Relaxed structures from a DFT study of W on S's site in free-standing monolayer WS2 (2H) under 2% biaxial tension

They can include metastable forms and reference structures, such as a clean host or a free molecule. Learned potentials proposed many of the starting structures, and made any amorphous part.

A slab (S71W37), relaxed in HSE06:
108
Lattice="19.3326 0 0 -9.6663 16.7425 0 0 0 19" pbc="T T F"
S 3.393 1.767 7.857
S 15.954 1.778 7.859
S 6.516 1.834 7.971
S 9.669 1.844 7.986
S 12.824 1.837 7.97
S 0 1.932 7.971
S -1.629 4.723 8.002
S 1.609 4.701 8.016
S 4.853 4.672 8
S 8.066 4.669 8.003
S 11.263 4.67 8.003
S 14.473 4.677 7.999
S 6.451 7.47 8.039
S 9.664 7.477 8.035
S 12.875 7.473 8.037
S -3.217 12.991 8.034
S 0.003 12.982 8.031
S 3.222 12.991 8.035
S -4.791 15.762 7.992
S -1.59 15.771 7.997
S 1.598 15.772 7.997
S 4.8 15.768 7.993
S -8.083 15.866 8.047
S 8.087 15.865 8.044
S -3.242 7.446 8.055
S -0.004 7.444 8.059
S 3.234 7.433 8.057
S -4.848 10.242 8.056
S -1.615 10.209 8.057
S 1.615 10.205 8.058
S 4.845 10.237 8.057
S 8.062 10.267 8.058
S 11.267 10.268 8.058
S -6.466 13.043 8.051
S 6.466 13.042 8.052
S 9.666 13.07 8.066
W 1.839 2.733 9.412
W 17.504 2.77 9.404
W 3.288 0.003 9.511
W 16.058 0.008 9.511
W 4.908 2.764 9.489
W 8.081 2.785 9.526
W 11.257 2.786 9.525
W 14.431 2.768 9.488
W 6.46 5.586 9.549
W 9.664 5.595 9.55
W 12.868 5.591 9.548
W -3.187 16.721 9.524
W 0.004 16.724 9.533
W 3.195 16.725 9.524
W -0.002 0.157 9.583
W -0.018 5.598 9.594
W 3.244 5.553 9.568
W 16.079 5.567 9.567
W -1.617 8.357 9.599
W 1.612 8.35 9.6
W 4.842 8.374 9.59
W 8.059 8.393 9.583
W 11.269 8.394 9.582
W 14.483 8.38 9.589
W 0 11.14 9.588
W 3.225 11.149 9.589
W -6.453 11.187 9.594
W -3.224 11.151 9.588
W 6.451 11.184 9.595
W 9.665 11.202 9.601
W -4.82 13.943 9.566
W -1.602 13.93 9.56
W 1.607 13.93 9.56
W 4.824 13.946 9.566
W -8.058 14.011 9.589
W 8.06 14.012 9.59
S 3.337 1.826 11.036
S 16.014 1.84 11.03
W 0.01 2.645 11.026
S 6.486 1.844 11.055
S 9.67 1.848 11.069
S 12.854 1.848 11.055
S -1.619 4.577 11.104
S 1.59 4.564 11.097
S 4.875 4.606 11.068
S 8.066 4.642 11.077
S 11.264 4.644 11.077
S 14.452 4.612 11.066
S -3.245 7.421 11.12
S -0.005 7.438 11.143
S 3.237 7.409 11.121
S 6.456 7.434 11.111
S 9.664 7.445 11.109
S 12.871 7.437 11.111
S -4.844 10.241 11.128
S -1.616 10.221 11.13
S 1.615 10.217 11.129
S 4.841 10.236 11.129
S 8.058 10.253 11.131
S 11.271 10.255 11.13
S -3.213 13.019 11.11
S 0.003 13.011 11.109
S 3.217 13.02 11.111
S -6.445 13.063 11.121
S 6.446 13.063 11.121
S 9.667 13.084 11.132
S -4.798 15.812 11.073
S -1.596 15.802 11.08
S 1.605 15.804 11.08
S 4.807 15.819 11.072
S -8.043 15.942 11.092
S 8.046 15.942 11.095

A slab (S71W37, charge -1, net moment 3 μB), relaxed in r2SCAN+rVV10:
108
Lattice="19.4003 0 0 -9.7001 16.8011 0 0 0 19" pbc="T T F"
S 3.268 1.846 7.828
S 16.133 1.847 7.829
S -0.001 1.865 7.813
S -1.617 4.706 7.83
S 1.616 4.707 7.829
S -8.05 15.847 7.831
S 8.05 15.847 7.83
S 6.477 1.864 7.875
S 9.7 1.865 7.884
S 12.923 1.864 7.874
S 4.853 4.669 7.869
S 8.085 4.666 7.884
S 11.315 4.666 7.883
S 14.546 4.669 7.869
S -3.237 7.477 7.875
S 0 7.494 7.864
S 3.236 7.477 7.876
S 6.467 7.469 7.884
S 9.7 7.467 7.887
S 12.933 7.469 7.884
S -4.849 10.268 7.885
S -1.617 10.275 7.882
S 1.617 10.275 7.882
S 4.849 10.267 7.885
S 8.082 10.266 7.884
S 11.318 10.266 7.884
S -6.46 13.059 7.876
S -3.227 13.063 7.882
S 0 13.067 7.884
S 3.227 13.063 7.881
S 6.46 13.059 7.875
S 9.701 13.063 7.87
S -4.826 15.853 7.864
S -1.61 15.864 7.881
S 1.61 15.864 7.881
S 4.827 15.853 7.864
W 1.626 2.805 9.341
W 17.775 2.805 9.344
W 9.7 16.791 9.344
W 4.85 2.796 9.401
W 8.083 2.798 9.424
W 11.317 2.798 9.424
W 14.55 2.796 9.401
W -3.231 5.602 9.401
W -0.001 5.618 9.388
W 3.229 5.602 9.402
W 6.465 5.599 9.42
W 9.7 5.599 9.426
W 12.935 5.599 9.419
W -4.848 8.401 9.424
W -1.617 8.407 9.417
W 1.616 8.407 9.417
W 4.848 8.401 9.425
W 8.083 8.4 9.427
W 11.317 8.4 9.427
W -6.465 11.201 9.425
W -3.231 11.201 9.426
W 0 11.203 9.426
W 3.232 11.202 9.426
W 6.465 11.201 9.424
W 9.7 11.202 9.42
W -8.08 14.002 9.402
W -4.844 13.997 9.417
W -1.615 14 9.426
W 1.615 14 9.425
W 4.845 13.997 9.417
W 8.08 14.002 9.402
W -6.451 16.792 9.387
W -3.228 16.797 9.417
W 0 16.799 9.426
W 3.228 16.797 9.417
W 6.452 16.792 9.387
S 3.184 1.859 10.921
S 16.216 1.86 10.922
S -1.587 4.627 10.922
S 1.585 4.626 10.922
S 4.838 4.66 10.948
S 14.562 4.66 10.948
S 9.7 13.08 10.949
S -8.102 15.914 10.923
S -4.852 15.868 10.95
S 4.852 15.868 10.949
S 8.102 15.913 10.922
S 6.455 1.865 10.957
S 9.7 1.865 10.966
S 12.945 1.865 10.956
S 8.079 4.665 10.965
S 11.321 4.665 10.964
S -3.227 7.457 10.957
S 0 7.465 10.95
S 3.226 7.457 10.957
S 6.463 7.464 10.965
S 9.7 7.466 10.967
S 12.937 7.464 10.965
S -4.849 10.267 10.967
S -1.616 10.267 10.966
S 1.617 10.266 10.966
S 4.849 10.267 10.967
S 8.084 10.271 10.965
S 11.316 10.271 10.965
S -6.471 13.077 10.958
S -3.233 13.068 10.966
S 0.001 13.067 10.968
S 3.234 13.068 10.966
S 6.471 13.078 10.957
S -1.617 15.867 10.966
S 1.618 15.867 10.965
W 0.004 1.868 11.187

A slab (S71W37, charge -1, net moment 1 μB), relaxed in r2SCAN+rVV10:
108
Lattice="19.4003 0 0 -9.7001 16.8011 0 0 0 19" pbc="T T F"
S 3.422 1.772 7.841
S 15.983 1.776 7.844
S 6.55 1.836 7.958
S 9.701 1.844 7.977
S 12.853 1.837 7.958
S -1.632 4.737 8.002
S 1.628 4.733 8.005
S 4.882 4.692 7.99
S 8.098 4.687 7.991
S 11.302 4.687 7.991
S 14.517 4.693 7.99
S 6.477 7.504 8.029
S 9.7 7.508 8.025
S 12.922 7.504 8.029
S -3.226 13.035 8.035
S 0.001 13.022 8.033
S 3.228 13.035 8.035
S -6.481 13.091 8.047
S 6.481 13.091 8.047
S -4.807 15.82 7.995
S -1.596 15.821 7.995
S 1.599 15.821 7.996
S 4.81 15.822 7.996
S -8.099 15.925 8.039
S 8.1 15.924 8.038
S 0 1.965 8.067
S -3.249 7.471 8.052
S 0 7.455 8.067
S 3.248 7.468 8.053
S -1.618 10.237 8.061
S 1.618 10.236 8.061
S -4.86 10.28 8.053
S 4.86 10.279 8.053
S 8.091 10.311 8.051
S 11.309 10.311 8.051
S 9.7 13.125 8.063
W 1.931 2.795 9.414
W 17.475 2.804 9.414
W 3.305 0.014 9.517
W 16.1 0.014 9.518
W 4.949 2.773 9.483
W 8.113 2.795 9.52
W 11.289 2.795 9.52
W 14.453 2.775 9.484
W 6.49 5.613 9.542
W 9.7 5.618 9.542
W 12.909 5.614 9.542
W -3.193 16.781 9.526
W 0.001 16.779 9.534
W 3.195 16.782 9.527
W 0 0.115 9.593
W -0.004 5.605 9.615
W 3.264 5.581 9.563
W 16.135 5.584 9.563
W -1.62 8.377 9.607
W 1.62 8.375 9.607
W 4.864 8.409 9.588
W 8.089 8.429 9.577
W 11.31 8.429 9.577
W 14.535 8.41 9.588
W -6.472 11.229 9.594
W -3.233 11.189 9.594
W 0 11.175 9.596
W 3.234 11.188 9.594
W 6.472 11.228 9.595
W 9.7 11.247 9.597
W -4.833 13.992 9.571
W -1.607 13.976 9.566
W 1.609 13.976 9.566
W 4.835 13.993 9.571
W -8.077 14.065 9.588
W 8.078 14.065 9.588
W 0.004 2.621 10.903
S 3.371 1.852 11.05
S 16.034 1.855 11.049
S 6.522 1.853 11.06
S 9.701 1.855 11.07
S 12.881 1.854 11.061
S -1.638 4.602 11.132
S 1.632 4.599 11.131
S 4.904 4.632 11.065
S 14.495 4.633 11.066
S 8.098 4.662 11.074
S 11.301 4.663 11.074
S -3.26 7.44 11.126
S 3.259 7.437 11.126
S 6.485 7.465 11.11
S 9.7 7.475 11.106
S 12.915 7.466 11.11
S -1.621 10.249 11.141
S 1.622 10.248 11.141
S -4.861 10.275 11.134
S 4.861 10.274 11.134
S 8.089 10.294 11.131
S 11.311 10.295 11.131
S -6.466 13.11 11.128
S -3.223 13.063 11.121
S 0.001 13.053 11.121
S 3.225 13.063 11.121
S 6.467 13.109 11.128
S 9.701 13.136 11.13
S -4.812 15.872 11.081
S -1.602 15.856 11.088
S 1.604 15.857 11.088
S 4.815 15.873 11.082
S -8.067 15.994 11.105
S 8.069 15.993 11.107
S -0.001 7.454 11.159

A slab (S71W37, charge -1, net moment 1 μB), relaxed in HSE06:
108
Lattice="19.3326 0 0 -9.6663 16.7425 0 0 0 19" pbc="T T F"
S 3.412 1.766 7.847
S 15.922 1.768 7.847
S 6.528 1.828 7.958
S 9.667 1.837 7.976
S 12.806 1.829 7.958
S -1.624 4.721 8.011
S 1.623 4.718 8.013
S 4.865 4.677 7.993
S 8.07 4.67 7.991
S 11.262 4.67 7.991
S 14.467 4.677 7.992
S 6.455 7.478 8.029
S 9.666 7.482 8.025
S 12.878 7.478 8.029
S -6.459 13.046 8.048
S -3.216 12.989 8.035
S 0.001 12.975 8.033
S 3.217 12.989 8.035
S 6.46 13.045 8.048
S -4.792 15.766 7.996
S -1.591 15.764 7.994
S 1.593 15.765 7.994
S 4.793 15.766 7.995
S -8.073 15.87 8.041
S 8.074 15.869 8.041
S 0 1.959 8.072
S -3.237 7.443 8.054
S 0 7.426 8.072
S 3.237 7.442 8.054
S -4.843 10.243 8.053
S -1.612 10.2 8.061
S 1.613 10.2 8.061
S 4.843 10.243 8.053
S 8.063 10.274 8.051
S 11.27 10.275 8.051
S 9.667 13.078 8.064
W 1.919 2.782 9.417
W 17.415 2.786 9.416
W 3.292 0.012 9.515
W 16.042 0.012 9.514
W 4.935 2.764 9.481
W 8.086 2.784 9.514
W 11.248 2.784 9.514
W 14.398 2.765 9.48
W 6.469 5.593 9.538
W 9.666 5.598 9.537
W 12.863 5.594 9.538
W -3.181 16.722 9.522
W 0.001 16.72 9.528
W 3.183 16.722 9.521
W 0 0.113 9.591
W -0.001 5.586 9.618
W 3.256 5.563 9.562
W 16.076 5.565 9.562
W -1.615 8.348 9.604
W 1.615 8.347 9.605
W 4.848 8.38 9.584
W 8.062 8.399 9.572
W 11.271 8.399 9.572
W 14.484 8.38 9.584
W -3.222 11.149 9.589
W 0 11.136 9.591
W 3.223 11.149 9.589
W -6.45 11.189 9.59
W 6.45 11.189 9.59
W 9.666 11.206 9.593
W -4.817 13.943 9.566
W -1.602 13.926 9.561
W 1.603 13.926 9.561
W 4.818 13.943 9.566
W -8.05 14.014 9.586
W 8.051 14.014 9.586
W 0 2.625 10.911
S 3.367 1.845 11.043
S 15.968 1.846 11.042
S 6.501 1.845 11.051
S 9.667 1.848 11.06
S 12.833 1.846 11.051
S -1.635 4.589 11.128
S 1.633 4.588 11.127
S 4.891 4.614 11.058
S 8.072 4.645 11.065
S 11.261 4.646 11.065
S 14.442 4.615 11.057
S -3.25 7.415 11.119
S 3.25 7.413 11.119
S 6.464 7.439 11.101
S 9.666 7.448 11.097
S 12.869 7.439 11.101
S -4.844 10.239 11.125
S -1.616 10.215 11.132
S 1.616 10.215 11.132
S 4.844 10.239 11.125
S 8.061 10.257 11.122
S 11.272 10.257 11.122
S -3.212 13.018 11.111
S 0.001 13.008 11.11
S 3.213 13.018 11.111
S -6.443 13.063 11.119
S 6.443 13.063 11.119
S 9.667 13.088 11.123
S -4.794 15.816 11.073
S -1.596 15.8 11.078
S 1.598 15.801 11.078
S 4.796 15.817 11.072
S -8.039 15.936 11.099
S 8.039 15.935 11.099
S 0 7.432 11.153

A slab (S71W37, charge -2, net moment 2 μB), relaxed in r2SCAN+rVV10:
108
Lattice="19.4003 0 0 -9.7001 16.8011 0 0 0 19" pbc="T T F"
S 3.429 1.766 7.842
S 15.973 1.766 7.843
S 6.554 1.833 7.965
S 9.701 1.844 7.986
S 12.847 1.833 7.965
S -1.625 4.736 8.007
S 1.625 4.735 8.007
S 4.874 4.691 8.003
S 8.097 4.685 8.001
S 11.304 4.685 8.001
S 14.526 4.691 8.003
S 6.477 7.502 8.039
S 9.7 7.506 8.035
S 12.924 7.502 8.039
S -3.226 13.039 8.044
S 0 13.029 8.043
S 3.227 13.039 8.044
S -4.806 15.82 8.006
S -1.596 15.822 8.004
S 1.597 15.822 8.004
S 4.807 15.821 8.006
S 0 1.967 8.093
S -3.246 7.479 8.057
S 0 7.478 8.072
S 3.246 7.479 8.057
S -1.618 10.249 8.068
S 1.619 10.249 8.069
S -4.859 10.282 8.063
S 4.859 10.281 8.063
S 8.09 10.309 8.061
S 11.31 10.309 8.061
S -6.479 13.091 8.056
S 6.48 13.091 8.056
S 9.7 13.123 8.073
S -8.099 15.924 8.052
S 8.099 15.924 8.052
W 1.947 2.796 9.413
W 17.455 2.797 9.413
W 3.306 0.015 9.525
W 16.096 0.015 9.526
W 4.95 2.76 9.489
W 8.113 2.793 9.528
W 11.288 2.793 9.528
W 14.451 2.761 9.489
W 6.488 5.61 9.548
W 12.913 5.611 9.548
W -3.19 16.783 9.535
W 0 16.78 9.543
W 3.191 16.783 9.535
W 0 0.108 9.615
W -0.001 5.627 9.611
W 3.247 5.595 9.566
W 9.7 5.616 9.55
W 16.153 5.595 9.566
W -1.622 8.39 9.612
W 1.622 8.39 9.612
W 4.862 8.409 9.595
W 8.09 8.427 9.585
W 11.311 8.427 9.585
W 14.539 8.41 9.595
W -6.472 11.229 9.603
W -3.232 11.195 9.602
W 0 11.185 9.604
W 3.232 11.195 9.602
W 6.472 11.229 9.603
W 9.7 11.246 9.605
W -4.833 13.991 9.58
W -1.608 13.98 9.575
W 1.609 13.98 9.575
W 4.834 13.991 9.58
W -8.074 14.06 9.597
W 8.075 14.06 9.597
W 0.001 2.601 10.886
S 3.372 1.852 11.059
S 6.523 1.852 11.068
S 9.701 1.856 11.078
S 12.879 1.852 11.068
S 16.03 1.852 11.058
S -1.619 4.597 11.126
S 1.618 4.596 11.126
S 4.892 4.631 11.063
S 14.508 4.632 11.063
S 8.096 4.662 11.081
S 11.305 4.662 11.081
S -3.254 7.444 11.132
S 3.255 7.443 11.132
S 6.483 7.462 11.115
S 9.7 7.473 11.113
S 12.917 7.462 11.115
S -4.859 10.276 11.139
S -1.621 10.258 11.147
S 1.622 10.258 11.147
S 4.86 10.275 11.14
S 8.089 10.292 11.138
S 11.312 10.292 11.138
S -6.464 13.107 11.137
S -3.223 13.067 11.13
S 0 13.059 11.128
S 3.224 13.067 11.13
S 6.465 13.107 11.137
S 9.7 13.135 11.137
S -4.811 15.873 11.088
S -1.602 15.858 11.097
S 1.603 15.858 11.097
S 4.812 15.873 11.088
S -8.065 15.988 11.116
S 8.066 15.988 11.116
S 0 7.471 11.158

A slab (S71W37, charge -2, net moment 4 μB), relaxed in r2SCAN+rVV10:
108
Lattice="19.4003 0 0 -9.7001 16.8011 0 0 0 19" pbc="T T F"
S 3.274 1.845 7.825
S 16.128 1.845 7.829
S -0.002 1.864 7.824
S -1.615 4.706 7.838
S 1.617 4.709 7.831
S 8.047 15.849 7.837
S -8.048 15.851 7.84
S 6.479 1.864 7.883
S 9.701 1.865 7.896
S 12.922 1.863 7.885
S 4.855 4.668 7.879
S 8.088 4.667 7.894
S 11.316 4.667 7.896
S 14.547 4.667 7.882
S -3.237 7.475 7.888
S -0.001 7.494 7.876
S 3.238 7.477 7.885
S 6.469 7.471 7.895
S 9.701 7.468 7.9
S 12.934 7.469 7.898
S -4.849 10.266 7.899
S -1.617 10.273 7.896
S 1.617 10.274 7.895
S 4.849 10.267 7.898
S 8.084 10.268 7.898
S 11.317 10.268 7.899
S -6.461 13.06 7.887
S -3.228 13.063 7.895
S -0.001 13.065 7.898
S 3.227 13.062 7.894
S 6.459 13.06 7.886
S 9.7 13.066 7.882
S -4.825 15.851 7.872
S -1.609 15.863 7.893
S 1.609 15.863 7.894
S 4.824 15.851 7.872
W 1.641 2.808 9.336
W 17.763 2.802 9.345
W 3.253 0 9.391
W 9.7 -0.001 9.435
W 4.848 2.79 9.405
W 8.083 2.798 9.432
W 11.317 2.797 9.433
W 14.551 2.79 9.408
W -3.227 5.599 9.411
W 0.004 5.617 9.394
W 3.226 5.6 9.407
W 6.467 5.6 9.427
W 9.701 5.599 9.436
W 12.936 5.598 9.43
W -4.847 8.399 9.436
W -1.617 8.403 9.428
W 1.617 8.403 9.427
W 4.849 8.399 9.433
W 8.083 8.402 9.437
W 11.318 8.402 9.438
W -6.465 11.204 9.435
W -3.232 11.201 9.437
W 0 11.2 9.437
W 3.233 11.201 9.436
W 6.465 11.203 9.435
W 9.7 11.209 9.431
W -8.08 14.004 9.411
W -4.847 13.998 9.426
W -1.616 13.999 9.436
W 1.615 13.998 9.436
W 4.846 13.998 9.426
W 8.078 14.004 9.411
W -3.229 16.797 9.424
W 3.229 16.797 9.425
W 6.449 16.797 9.392
W 9.697 16.789 9.353
S 3.184 1.862 10.924
S 16.216 1.858 10.928
S -1.582 4.621 10.927
S 1.587 4.62 10.924
S 4.838 4.656 10.949
S -8.1 15.921 10.927
S 8.099 15.918 10.929
S 6.454 1.866 10.961
S 9.699 1.865 10.973
S 12.946 1.864 10.963
S 8.08 4.665 10.97
S 11.321 4.665 10.972
S 14.564 4.655 10.953
S -3.226 7.454 10.966
S 0 7.461 10.957
S 3.228 7.453 10.963
S 6.464 7.463 10.971
S 9.7 7.467 10.975
S 12.937 7.463 10.973
S -4.85 10.266 10.975
S -1.616 10.264 10.974
S 1.617 10.264 10.973
S 4.849 10.265 10.974
S 8.085 10.273 10.972
S 11.315 10.274 10.973
S -6.472 13.08 10.965
S -3.235 13.069 10.973
S -0.001 13.066 10.976
S 3.235 13.068 10.973
S 6.471 13.079 10.965
S 9.699 13.087 10.956
S -4.853 15.869 10.955
S -1.618 15.868 10.971
S 1.618 15.868 10.972
S 4.852 15.868 10.956
W 0.007 1.878 11.176

A slab (S71W37, charge -2, net moment 2 μB), relaxed in HSE06:
108
Lattice="19.3326 0 0 -9.6663 16.7425 0 0 0 19" pbc="T T F"
S 3.257 1.84 7.812
S 16.076 1.84 7.812
S 0 1.86 7.804
S -1.611 4.69 7.812
S 1.612 4.691 7.81
S -8.021 15.792 7.812
S 8.021 15.791 7.81
S 6.455 1.859 7.862
S 9.665 1.859 7.874
S 12.879 1.857 7.862
S 8.057 4.649 7.873
S 11.277 4.65 7.873
S 4.836 4.653 7.858
S 14.495 4.653 7.855
S 3.225 7.449 7.862
S 6.446 7.443 7.872
S 9.666 7.441 7.876
S 12.888 7.442 7.873
S -3.225 7.45 7.862
S 0 7.466 7.851
S -4.833 10.232 7.874
S -1.611 10.237 7.871
S 1.612 10.238 7.87
S 4.832 10.232 7.873
S 8.054 10.229 7.872
S 11.279 10.23 7.873
S -6.438 13.013 7.862
S -3.216 13.018 7.87
S -0.001 13.022 7.874
S 3.216 13.017 7.87
S 6.438 13.014 7.862
S 9.666 13.018 7.858
S -4.811 15.799 7.852
S -1.605 15.808 7.87
S 1.606 15.809 7.87
S 4.811 15.8 7.851
W 1.626 2.8 9.315
W 17.708 2.798 9.314
W 9.664 16.725 9.316
W 6.448 -0.001 9.397
W 4.832 2.784 9.381
W 8.054 2.788 9.405
W 11.279 2.787 9.405
W 14.501 2.787 9.38
W -3.219 5.581 9.38
W 0.003 5.593 9.364
W 3.216 5.581 9.381
W 6.442 5.58 9.401
W 9.667 5.579 9.408
W 12.892 5.578 9.401
W -4.83 8.371 9.405
W -1.611 8.374 9.397
W 1.61 8.375 9.397
W 4.832 8.37 9.405
W 8.054 8.371 9.408
W 11.278 8.371 9.408
W -6.444 11.164 9.405
W -3.221 11.162 9.407
W 0 11.162 9.407
W 3.221 11.162 9.407
W 6.444 11.162 9.405
W 9.666 11.163 9.401
W -4.83 13.948 9.397
W -8.051 13.956 9.381
W -1.61 13.951 9.407
W 1.61 13.951 9.407
W 4.829 13.95 9.397
W 8.051 13.957 9.381
W -6.433 16.735 9.364
W 0 16.741 9.407
W 3.219 16.74 9.397
W 6.435 16.734 9.364
S 3.17 1.854 10.892
S 6.432 1.86 10.931
S 9.666 1.86 10.94
S 12.902 1.859 10.929
S 16.163 1.854 10.89
S -1.58 4.608 10.891
S 1.581 4.609 10.893
S 4.819 4.643 10.92
S 8.051 4.648 10.938
S 11.283 4.649 10.938
S 14.513 4.643 10.921
S -3.214 7.429 10.929
S -0.001 7.434 10.921
S 3.215 7.429 10.929
S 6.442 7.438 10.938
S 9.666 7.441 10.941
S 12.892 7.436 10.938
S -4.834 10.232 10.94
S -1.611 10.227 10.938
S 1.612 10.229 10.939
S 4.833 10.231 10.939
S 8.056 10.235 10.938
S 11.277 10.236 10.938
S -6.451 13.032 10.931
S -3.223 13.023 10.939
S -0.001 13.022 10.941
S 3.224 13.022 10.939
S 6.451 13.033 10.929
S 9.666 13.037 10.92
S -4.839 15.815 10.921
S -1.613 15.812 10.939
S 1.615 15.813 10.938
S 4.839 15.816 10.921
S -8.076 15.86 10.893
S 8.076 15.858 10.894
W 0.002 1.86 11.196

A slab (S71W37, charge +2), relaxed in HSE06:
108
Lattice="19.3326 0 0 -9.6663 16.7425 0 0 0 19" pbc="T T F"
S -0.006 1.857 7.841
S 16.032 1.821 7.938
S -1.594 4.772 7.905
S -7.942 15.766 7.905
S 7.983 15.764 7.938
S 3.189 1.876 8.041
S 1.608 4.613 8.041
S 14.476 4.654 8.011
S 12.876 7.442 8.037
S -3.23 7.47 8.013
S 0.02 7.484 8.02
S -4.829 10.234 8.029
S -1.599 10.249 8.034
S 11.272 10.22 8.037
S -6.423 13 8.013
S -3.2 13.023 8.034
S 9.657 13 8.011
S -4.786 15.808 8.02
S 4.805 15.796 8.039
S 6.431 1.873 8.065
S 9.658 1.869 8.069
S 12.878 1.877 8.053
S 4.819 4.643 8.07
S 8.04 4.649 8.072
S 11.259 4.649 8.056
S 3.227 7.423 8.065
S 6.435 7.428 8.072
S 9.651 7.432 8.058
S 1.628 10.241 8.055
S 4.837 10.22 8.069
S 8.045 10.216 8.056
S 0.017 13.031 8.053
S 3.232 13.02 8.062
S 6.453 13.004 8.053
S -1.594 15.822 8.055
S 1.614 15.821 8.062
W 17.687 2.841 9.334
W 9.693 16.687 9.334
W 16.108 -0.002 9.529
W -3.224 5.586 9.52
W 0.007 5.597 9.524
W -8.052 13.947 9.52
W -6.426 16.74 9.524
W 6.45 0.002 9.587
W 9.672 0.008 9.603
W 12.898 0.011 9.593
W 1.48 2.715 9.569
W 4.798 2.784 9.598
W 8.043 2.792 9.61
W 11.276 2.797 9.602
W 14.522 2.806 9.556
W 3.199 5.553 9.598
W 6.428 5.572 9.614
W 9.658 5.58 9.604
W 12.886 5.583 9.576
W -4.836 8.375 9.566
W -1.609 8.381 9.559
W 1.616 8.375 9.587
W 4.828 8.36 9.61
W 8.05 8.364 9.604
W 11.272 8.368 9.583
W -6.442 11.157 9.566
W -3.218 11.164 9.572
W 0.009 11.168 9.587
W 3.232 11.162 9.603
W 6.45 11.156 9.602
W 9.668 11.158 9.576
W -4.824 13.949 9.559
W -1.601 13.956 9.587
W 1.622 13.958 9.599
W 4.847 13.955 9.593
W 8.08 13.964 9.556
S -1.581 4.61 11.004
S -8.075 15.859 11.004
S 3.134 1.82 11.1
S 16.229 1.844 11.097
S 6.417 1.854 11.136
S 9.665 1.865 11.144
S 12.92 1.88 11.12
S 1.532 4.594 11.1
S 4.803 4.633 11.146
S 8.047 4.649 11.149
S 11.284 4.659 11.134
S 14.523 4.665 11.09
S -3.217 7.428 11.085
S -0.008 7.436 11.094
S 3.203 7.421 11.136
S 6.439 7.434 11.149
S 9.669 7.442 11.137
S 12.894 7.444 11.113
S -4.832 10.232 11.108
S -1.612 10.23 11.112
S 1.612 10.232 11.132
S 4.837 10.227 11.144
S 8.066 10.233 11.134
S 11.282 10.234 11.113
S -6.453 13.032 11.085
S -3.224 13.022 11.112
S 0.005 13.025 11.13
S 3.237 13.028 11.137
S 6.478 13.039 11.12
S 9.691 13.035 11.09
S -4.841 15.807 11.094
S -1.61 15.812 11.132
S 1.624 15.822 11.137
S 4.855 15.825 11.112
S 8.101 15.923 11.097
W -0.587 1.522 11.159

A slab (S71W37, charge +1, net moment 1 μB), relaxed in HSE06:
108
Lattice="19.3326 0 0 -9.6663 16.7425 0 0 0 19" pbc="T T F"
S 0.005 1.865 7.793
S 16.039 1.834 7.873
S -1.591 4.749 7.867
S -7.961 15.783 7.867
S 7.996 15.767 7.874
S 3.206 1.879 7.961
S 6.439 1.875 7.996
S 9.663 1.873 8.002
S 12.883 1.881 7.985
S 1.618 4.63 7.961
S 4.833 4.652 7.997
S 8.051 4.656 8.007
S 11.271 4.656 7.997
S 14.489 4.655 7.96
S 3.231 7.432 7.996
S 6.445 7.439 8.007
S 9.663 7.441 8.001
S 12.885 7.445 7.987
S -3.224 7.463 7.964
S 0.019 7.476 7.962
S -4.828 10.236 7.981
S -1.601 10.246 7.979
S 1.625 10.24 7.99
S 4.841 10.226 8.002
S 8.055 10.226 7.998
S 11.278 10.229 7.987
S -6.428 13.012 7.965
S -3.206 13.026 7.979
S 0.01 13.03 7.989
S 3.225 13.017 7.99
S 6.458 13.01 7.985
S 9.664 13.013 7.961
S -4.795 15.814 7.962
S -1.598 15.823 7.99
S 1.606 15.821 7.99
S 4.794 15.792 7.952
W 17.708 2.8 9.297
W 9.668 16.729 9.298
W 6.434 16.739 9.439
W 3.238 0.014 9.467
W 6.45 0.007 9.523
W 9.67 0.009 9.534
W 12.892 0.01 9.515
W 1.514 2.737 9.482
W 4.807 2.794 9.525
W 8.049 2.796 9.542
W 11.282 2.799 9.536
W 14.528 2.799 9.494
W -3.213 5.581 9.472
W 0.018 5.589 9.466
W 3.21 5.56 9.525
W 6.438 5.58 9.544
W 9.667 5.585 9.542
W 12.895 5.583 9.522
W -4.828 8.375 9.517
W -1.604 8.378 9.505
W 1.619 8.375 9.522
W 4.833 8.366 9.542
W 8.057 8.373 9.542
W 11.279 8.374 9.531
W -6.44 11.166 9.517
W -3.216 11.167 9.518
W 0.008 11.168 9.525
W 3.23 11.164 9.534
W 6.452 11.164 9.536
W 9.67 11.169 9.522
W -8.052 13.962 9.473
W -4.826 13.957 9.506
W -1.603 13.959 9.525
W 1.619 13.959 9.528
W 4.842 13.954 9.515
W 8.076 13.975 9.495
S 3.14 1.846 11.03
S 16.246 1.822 11.012
S -1.564 4.592 10.951
S 1.555 4.59 11.03
S 14.532 4.654 11.035
S -3.208 7.425 11.035
S 0.001 7.43 11.034
S -6.452 13.045 11.035
S 9.684 13.051 11.036
S -4.843 15.822 11.035
S 4.852 15.825 11.027
S -8.083 15.885 10.952
S 8.088 15.952 11.014
S 6.422 1.862 11.067
S 9.669 1.867 11.075
S 12.923 1.873 11.051
S 4.813 4.641 11.073
S 8.053 4.653 11.082
S 11.29 4.658 11.073
S 3.21 7.424 11.067
S 6.443 7.441 11.082
S 9.673 7.447 11.078
S 12.9 7.444 11.06
S -4.828 10.236 11.055
S -1.607 10.23 11.054
S 1.614 10.233 11.066
S 4.838 10.234 11.075
S 8.066 10.242 11.073
S 11.284 10.242 11.061
S -3.222 13.029 11.054
S 0.007 13.028 11.064
S 3.235 13.031 11.064
S 6.471 13.049 11.051
S -1.61 15.818 11.066
S 1.624 15.822 11.064
W -0.507 1.569 11.207
